Relaxed crystal structures

CaAu8Bi3 (R3m), relaxed in r2SCAN+rVV10:
{"group": "R3m", "cell": {"a": 5.636, "c": 27.608}, "sites": [["Ca", "3a", 0, 0, 0], ["Au", "3a", 0, 0, 0.1893], ["Au", "3a", 0, 0, 0.6882], ["Au", "9b", 0.1661, 0.8339, 0.2733], ["Au", "9b", 0.1678, 0.8322, 0.7707], ["Bi", "3a", 0, 0, 0.3805], ["Bi", "3a", 0, 0, 0.5029], ["Bi", "3a", 0, 0, 0.8721]]}

CaAu2 (Imma), relaxed in r2SCAN+rVV10:
{"group": "Imma", "cell": {"a": 4.578, "b": 6.999, "c": 8.212}, "sites": [["Ca", "4e", 0, 0.25, 0.0429], ["Au", "8h", 0, 0.0403, 0.6607]]}

Ca5Au4 (P21/c), relaxed in r2SCAN+rVV10:
{"group": "P2_1/c", "cell": {"a": 7.996, "b": 8.004, "c": 7.664, "beta": 109.44}, "sites": [["Ca", "2a", 0, 0, 0], ["Ca", "4e", 0.256, 0.1715, 0.7529], ["Ca", "4e", 0.3086, 0.6775, 0.9328], ["Au", "4e", 0.0138, 0.6313, 0.1293], ["Au", "4e", 0.42, 0.033, 0.1445]]}

Ca5Au2 (C2/c), relaxed in r2SCAN+rVV10:
{"group": "C2/c", "cell": {"a": 16.655, "b": 6.878, "c": 7.692, "beta": 97.73}, "sites": [["Ca", "4e", 0, 0.0757, 0.25], ["Ca", "8f", 0.0908, 0.3925, 0.922], ["Ca", "8f", 0.2182, 0.0799, 0.3159], ["Au", "8f", 0.1103, 0.2087, 0.5814]]}

Ca3Au (Pnma), relaxed in r2SCAN+rVV10:
{"group": "Pnma", "cell": {"a": 7.749, "b": 9.852, "c": 6.792}, "sites": [["Ca", "4c", 0.0355, 0.25, 0.1427], ["Ca", "8d", 0.1736, 0.0646, 0.6646], ["Au", "4c", 0.3774, 0.25, 0.9524]]}

Ca2Au10Bi3 (R3m), relaxed in r2SCAN+rVV10:
{"group": "R3m", "cell": {"a": 5.619, "c": 69.04}, "sites": [["Ca", "3a", 0, 0, 0], ["Ca", "3a", 0, 0, 0.1989], ["Ca", "3a", 0, 0, 0.4001], ["Ca", "3a", 0, 0, 0.7997], ["Au", "3a", 0, 0, 0.0748], ["Au", "3a", 0, 0, 0.275], ["Au", "3a", 0, 0, 0.4747], ["Au", "3a", 0, 0, 0.6749], ["Au", "3a", 0, 0, 0.8744], ["Au", "9b", 0.1667, 0.8333, 0.5082], ["Au", "9b", 0.1673, 0.8327, 0.1082], ["Au", "9b", 0.1666, 0.8334, 0.3086], ["Au", "9b", 0.1672, 0.8328, 0.7083], ["Au", "9b", 0.1678, 0.8322, 0.9075], ["Bi", "3a", 0, 0, 0.1492], ["Bi", "3a", 0, 0, 0.3505], ["Bi", "3a", 0, 0, 0.5513], ["Bi", "3a", 0, 0, 0.6003], ["Bi", "3a", 0, 0, 0.7501], ["Bi", "3a", 0, 0, 0.9486]]}
